Relaxed structures: P21/c Sr2B2O5(101) on P21/c TaON(100)

1 cell of Sr2B2O5(101) on 3 of TaON(100), with [010] along [001]; the film is strained by +4.0% and −3.0% in the plane and −0.6% along its normal. The learned potential PET-MAD placed the film on the substrate, for up to three pairs of terminations. DFT then relaxed up to 6 Å on each side of the interface, with the rest of the substrate held and the rest of the film rigid, and the same atoms of each slab alone.

The interface (24 B, 48 N, 108 O, 24 Sr and 48 Ta atoms), relaxed in r2SCAN+rVV10:
252
Lattice="0 5.1739 0 -15.094 0 0 0 0 51.84" pbc="T T F"
O -13.925 0.209 6.552
O -8.894 0.209 6.552
O -3.862 0.209 6.552
O -13.745 2.797 6.551
O -8.714 2.797 6.551
O -3.683 2.797 6.551
Ta -12.937 1.401 7.694
Ta -7.905 1.401 7.694
Ta -2.874 1.401 7.694
Ta -14.736 3.987 7.697
Ta -9.705 3.987 7.697
Ta -4.674 3.987 7.697
N -11.327 0.172 8.284
N -6.296 0.172 8.284
N -1.264 0.172 8.284
N -11.315 2.757 8.287
N -6.283 2.757 8.287
N -1.252 2.757 8.287
N -13.799 0.059 9.039
N -8.768 0.059 9.039
N -3.737 0.059 9.039
N -13.874 2.645 9.039
N -8.843 2.645 9.039
N -3.812 2.645 9.039
Ta -10.34 1.399 9.653
Ta -5.309 1.399 9.653
Ta -0.277 1.399 9.653
Ta -12.301 3.986 9.651
Ta -7.27 3.986 9.651
Ta -2.238 3.986 9.651
O -11.699 2.288 10.779
O -6.667 2.288 10.779
O -1.636 2.288 10.779
O -10.943 4.875 10.778
O -5.911 4.875 10.778
O -0.88 4.875 10.778
O -14.236 1.373 11.432
O -9.205 1.373 11.432
O -4.174 1.373 11.432
O -13.435 3.96 11.431
O -8.403 3.96 11.431
O -3.372 3.96 11.431
Ta -12.803 2.242 12.536
Ta -7.772 2.242 12.536
Ta -2.74 2.242 12.536
Ta -14.869 4.829 12.536
Ta -9.838 4.829 12.536
Ta -4.807 4.829 12.536
N -11.352 0.995 13.267
N -6.321 0.995 13.267
N -1.29 0.995 13.267
N -11.289 3.582 13.267
N -6.257 3.582 13.267
N -1.226 3.582 13.267
N -13.804 0.886 13.826
N -8.773 0.886 13.826
N -3.742 0.886 13.826
N -13.868 3.473 13.826
N -8.837 3.473 13.826
N -3.805 3.473 13.826
Ta -10.287 2.226 14.558
Ta -5.256 2.226 14.558
Ta -0.225 2.226 14.558
Ta -12.354 4.813 14.558
Ta -7.322 4.813 14.558
Ta -2.291 4.813 14.558
O -10.926 0.496 15.682
O -5.895 0.496 15.682
O -0.864 0.496 15.682
O -11.715 3.083 15.682
O -6.683 3.083 15.682
O -1.652 3.083 15.682
O -14.23 2.208 16.3
O -9.199 2.208 16.3
O -4.168 2.208 16.3
O -13.442 4.795 16.3
O -8.411 4.795 16.3
O -3.379 4.795 16.3
Ta -14.869 0.478 17.424
Ta -9.838 0.478 17.424
Ta -4.807 0.478 17.424
Ta -12.803 3.065 17.424
Ta -7.772 3.065 17.424
Ta -2.74 3.065 17.424
N -11.352 1.818 18.155
N -6.321 1.818 18.155
N -1.29 1.818 18.155
N -11.289 4.405 18.155
N -6.257 4.405 18.155
N -1.226 4.405 18.155
N -13.804 1.709 18.714
N -8.773 1.709 18.714
N -3.742 1.709 18.714
N -13.868 4.296 18.714
N -8.837 4.296 18.714
N -3.805 4.296 18.714
Ta -12.354 0.463 19.445
Ta -7.322 0.463 19.445
Ta -2.291 0.463 19.445
Ta -10.287 3.049 19.445
Ta -5.256 3.049 19.445
Ta -0.225 3.049 19.445
O -10.918 1.323 20.558
O -5.888 1.324 20.562
O -0.859 1.321 20.56
O -11.724 3.909 20.556
O -6.686 3.91 20.561
O -1.657 3.912 20.563
O -13.457 0.432 21.199
O -8.425 0.431 21.209
O -3.397 0.428 21.206
O -14.219 3.017 21.206
O -9.182 3.021 21.197
O -4.147 3.014 21.21
Ta -14.825 1.305 22.32
Ta -9.8 1.318 22.325
Ta -4.76 1.314 22.332
Ta -12.836 3.897 22.321
Ta -7.816 3.903 22.325
Ta -2.785 3.903 22.331
N -11.282 0.058 22.925
N -6.251 0.052 22.933
N -1.234 0.056 22.939
N -11.35 2.648 22.921
N -6.305 2.647 22.932
N -1.303 2.632 22.931
N -13.817 2.554 23.698
N -8.789 2.572 23.684
N -3.763 2.568 23.734
N -13.858 5.141 23.692
N -8.809 5.156 23.727
N -3.781 5.155 23.715
Ta -12.209 1.346 24.284
Ta -2.157 1.336 24.283
Ta -7.208 1.358 24.259
Ta -10.432 3.934 24.291
Ta -5.385 3.933 24.277
Ta -0.332 3.909 24.256
O -11.198 2.483 25.411
O -1.062 2.45 25.424
O -11.462 5.067 25.419
O -6.347 5.169 25.441
O -6.355 2.613 25.454
O -1.289 5.075 25.452
Sr -0.279 1.023 27.6
Sr -7.277 4.049 27.557
O -2.22 2.379 28.398
O -13.941 2.603 28.53
O -9.351 3.315 28.483
O -5.501 2.995 28.578
B -13.123 3.69 28.64
O -6.553 0.842 28.703
B -5.445 1.658 28.657
O -11.74 3.4 28.715
B -10.471 4.068 28.738
O -4.206 0.98 28.813
B -2.819 1.235 28.8
O -13.681 4.913 28.811
O -10.385 0.196 29.056
O -2.004 0.202 29.166
Sr -0.737 3.566 30.07
Sr -12.3 1.264 30.189
Sr -8.577 1.522 30.165
Sr -4.991 4.447 30.463
O -7.219 3.096 31.511
O -14.374 1.937 31.619
O -10.424 2.456 31.569
O -7.005 0.246 31.833
O -3.743 2.888 31.762
B -10.437 3.797 31.76
B -7.769 4.298 31.773
B -0.387 1.186 31.87
B -3.027 1.743 31.889
O -1.613 1.96 31.87
O -9.184 4.538 31.858
O -11.543 4.566 31.954
O -0.426 5.023 32.068
O -3.632 0.572 32.152
Sr -5.704 1.863 33.129
Sr -13.616 3.816 33.274
Sr -2.36 4.179 33.467
Sr -10.268 0.952 33.615
O -12.361 2.246 34.648
O -0.451 2.988 34.703
O -4.456 3.485 34.8
B -12.97 1.072 34.91
B -0.516 1.649 34.883
O -8.971 2.518 34.882
O -6.81 3.45 34.888
O -14.392 0.871 34.966
B -8.23 3.651 34.953
B -5.585 4.224 34.978
O -12.26 5.1 35
O -1.653 0.911 35.055
O -5.616 0.388 35.166
O -8.805 4.837 35.213
Sr -10.934 3.531 36.256
Sr -3.735 1.584 36.406
Sr -7.568 1.232 36.585
Sr -0.368 4.461 36.731
O -5.686 2.429 37.822
O -2.497 3.153 37.777
O -9.652 1.906 37.932
O -12.007 1.949 38.021
O -14.139 2.894 37.993
B -5.717 3.765 38.014
B -3.073 4.338 38.037
O -2.334 0.298 38.107
B -10.79 1.17 38.105
B -13.428 1.748 38.078
O -4.493 4.54 38.105
O -6.847 4.502 38.196
O -14.039 0.574 38.337
O -10.855 5.006 38.285
Sr -1.032 1.863 39.375
Sr -8.945 3.816 39.519
Sr -12.782 4.179 39.713
Sr -5.597 0.952 39.861
O -7.661 2.228 40.82
O -10.882 2.973 40.914
O -14.885 3.396 41.016
O -9.698 0.868 41.091
B -8.28 1.071 41.102
B -10.929 1.634 41.105
O -2.15 3.461 41.12
O -4.345 2.597 41.212
B -3.576 3.713 41.233
B -0.883 4.183 41.204
O -7.593 5.088 41.274
O -0.856 0.352 41.374
O -12.03 0.884 41.364
O -4.09 4.927 41.483
Sr -6.378 3.522 42.631
Sr -2.689 1.323 42.73
Sr -14.11 1.611 42.769
Sr -10.427 4.417 42.886
O -9.073 2.611 43.78
O -0.953 2.718 43.959
O -12.586 3.125 44.016
O -6.964 1.592 44.099
O -14.524 4.619 44.149
B -8.384 1.501 44.199
B -0.751 4.032 44.173
B -13.146 4.342 44.25
B -5.707 1.004 44.398
O -4.633 1.866 44.367
O -1.785 4.899 44.403
O -12.329 0.237 44.461
O -5.57 4.852 44.592
O -9.063 0.438 44.689
Sr -10.934 1.881 45.243
Sr -3.617 3.773 45.276

The strained slab of P21/c Sr2B2O5(101) alone (24 B, 60 O and 24 Sr atoms), relaxed in r2SCAN+rVV10:
108
Lattice="0 5.1739 0 -15.094 0 0 0 0 30.72" pbc="T T F"
Sr -0.388 0.913 6.619
Sr -7.762 4.231 6.645
O -2.251 2.368 7.123
O -5.793 3.128 7.246
O -14.101 2.573 7.356
O -9.57 2.995 7.423
O -6.683 0.925 7.535
B -5.629 1.809 7.463
B -2.942 1.32 7.636
B -13.287 3.637 7.596
O -4.358 1.234 7.731
O -11.908 3.355 7.684
B -10.57 3.895 7.662
O -10.316 0.03 7.866
O -13.84 4.852 7.851
O -2.254 0.212 8.074
Sr -0.914 3.555 8.963
Sr -12.287 1.179 9.058
Sr -8.625 1.471 9.14
Sr -4.944 4.476 9.202
O -7.224 3.052 10.346
O -14.379 1.913 10.456
O -10.464 2.45 10.465
O -3.71 2.898 10.532
B -10.436 3.794 10.634
B -7.739 4.262 10.62
O -6.975 0.206 10.666
B -0.386 1.165 10.727
B -3.034 1.737 10.73
O -9.168 4.512 10.723
O -1.614 1.935 10.756
O -11.528 4.587 10.809
O -0.439 5 10.917
O -3.659 0.585 11.023
Sr -5.716 1.851 11.982
Sr -13.629 3.803 12.127
Sr -2.373 4.167 12.321
Sr -10.281 0.94 12.468
O -12.374 2.233 13.501
O -0.464 2.975 13.556
B -0.529 1.637 13.736
O -8.984 2.506 13.736
O -6.823 3.437 13.742
O -4.469 3.472 13.653
O -14.405 0.859 13.819
B -12.983 1.059 13.763
B -8.243 3.639 13.807
B -5.598 4.211 13.831
O -1.665 0.898 13.909
O -12.273 5.088 13.853
O -5.629 0.375 14.02
O -8.818 4.824 14.066
Sr -10.947 3.518 15.11
Sr -3.748 1.571 15.259
Sr -7.581 1.219 15.438
Sr -0.381 4.448 15.584
O -2.51 3.14 16.631
O -5.699 2.416 16.676
O -9.665 1.893 16.785
O -14.152 2.882 16.847
B -13.441 1.735 16.931
O -12.02 1.937 16.874
B -5.73 3.753 16.868
B -3.086 4.325 16.891
O -2.347 0.286 16.96
B -10.803 1.157 16.958
O -6.86 4.49 17.049
O -4.506 4.528 16.958
O -10.868 4.993 17.138
O -14.052 0.561 17.19
Sr -1.045 1.851 18.228
Sr -8.958 3.803 18.373
Sr -12.795 4.167 18.566
Sr -5.61 0.94 18.714
O -7.674 2.215 19.673
O -10.895 2.961 19.768
O -9.711 0.855 19.944
O -14.898 3.383 19.87
B -8.293 1.059 19.955
B -10.942 1.621 19.958
O -2.163 3.448 19.973
O -4.358 2.584 20.066
B -3.589 3.7 20.086
B -0.896 4.171 20.057
O -7.606 5.076 20.128
O -0.869 0.339 20.227
O -12.043 0.871 20.218
O -4.103 4.914 20.336
Sr -6.391 3.51 21.484
Sr -2.702 1.31 21.584
Sr -14.123 1.599 21.623
Sr -10.44 4.404 21.74
O -9.086 2.599 22.634
O -0.966 2.706 22.813
O -12.599 3.112 22.869
O -6.977 1.58 22.953
B -0.764 4.02 23.027
O -14.537 4.606 23.003
B -8.397 1.488 23.052
B -13.158 4.33 23.104
O -4.646 1.853 23.221
O -12.342 0.224 23.314
B -5.72 0.992 23.251
O -1.798 4.886 23.256
O -5.583 4.839 23.445
O -9.075 0.426 23.542
Sr -10.947 1.869 24.096
Sr -3.63 3.76 24.129
